Relaxed crystal structures

Mg30MnNbO32 (P4/mmm), relaxed in r2SCAN+U:
{"group": "P4/mmm", "cell": {"a": 8.465, "c": 8.464}, "sites": [["Mg", "1a", 0, 0, 0], ["Mg", "1c", 0.5, 0.5, 0], ["Mg", "2e", 0, 0.5, 0.5], ["Mg", "2f", 0, 0.5, 0], ["Mg", "4j", 0.2499, 0.2499, 0], ["Mg", "4k", 0.249, 0.249, 0.5], ["Mg", "8s", 0.2508, 0, 0.2488], ["Mg", "8t", 0.248, 0.5, 0.2479], ["Mn", "1b", 0, 0, 0.5], ["Nb", "1d", 0.5, 0.5, 0.5], ["O", "2g", 0, 0, 0.243], ["O", "2h", 0.5, 0.5, 0.2375], ["O", "4i", 0, 0.5, 0.2475], ["O", "4l", 0.2504, 0, 0], ["O", "4m", 0.2551, 0, 0.5], ["O", "4n", 0.2486, 0.5, 0], ["O", "4o", 0.2381, 0.5, 0.5], ["O", "8r", 0.25, 0.25, 0.2503]]}

Mg2MnNb2O8 (C2/c), relaxed in r2SCAN+U:
{"group": "C2/c", "cell": {"a": 19.225, "b": 5.977, "c": 5.154, "beta": 90.16}, "sites": [["Mg", "8f", 0.2295, 0.14, 0.2531], ["Mn", "4e", 0, 0.1639, 0.25], ["Nb", "8f", 0.1178, 0.3303, 0.759], ["O", "8f", 0.0609, 0.125, 0.9082], ["O", "8f", 0.0729, 0.3944, 0.4275], ["O", "8f", 0.1885, 0.3945, 0.0439], ["O", "8f", 0.1916, 0.1456, 0.6154]]}

MgMn4O8 (P-1), relaxed in r2SCAN+U:
{"group": "P-1", "cell": {"a": 5.192, "b": 5.695, "c": 5.841, "alpha": 62.68, "beta": 89.77, "gamma": 72.24}, "sites": [["Mg", "1a", 0, 0, 0], ["Mn", "2i", 0.4594, 0.5152, 0.7424], ["Mn", "2i", 0.4973, 0.0015, 0.7452], ["O", "2i", 0.2804, 0.7693, 0.8619], ["O", "2i", 0.2852, 0.2193, 0.9034], ["O", "2i", 0.2946, 0.7578, 0.3354], ["O", "2i", 0.3175, 0.2319, 0.3934]]}

Mg2Mn3O8 (R-3m), relaxed in r2SCAN+U:
{"group": "R-3m", "cell": {"a": 5.651, "c": 14.318}, "sites": [["Mg", "6c", 0, 0, 0.3511], ["Mn", "9d", 0.5, 0, 0.5], ["O", "6c", 0, 0, 0.0986], ["O", "18h", 0.1539, 0.8461, 0.2412]]}
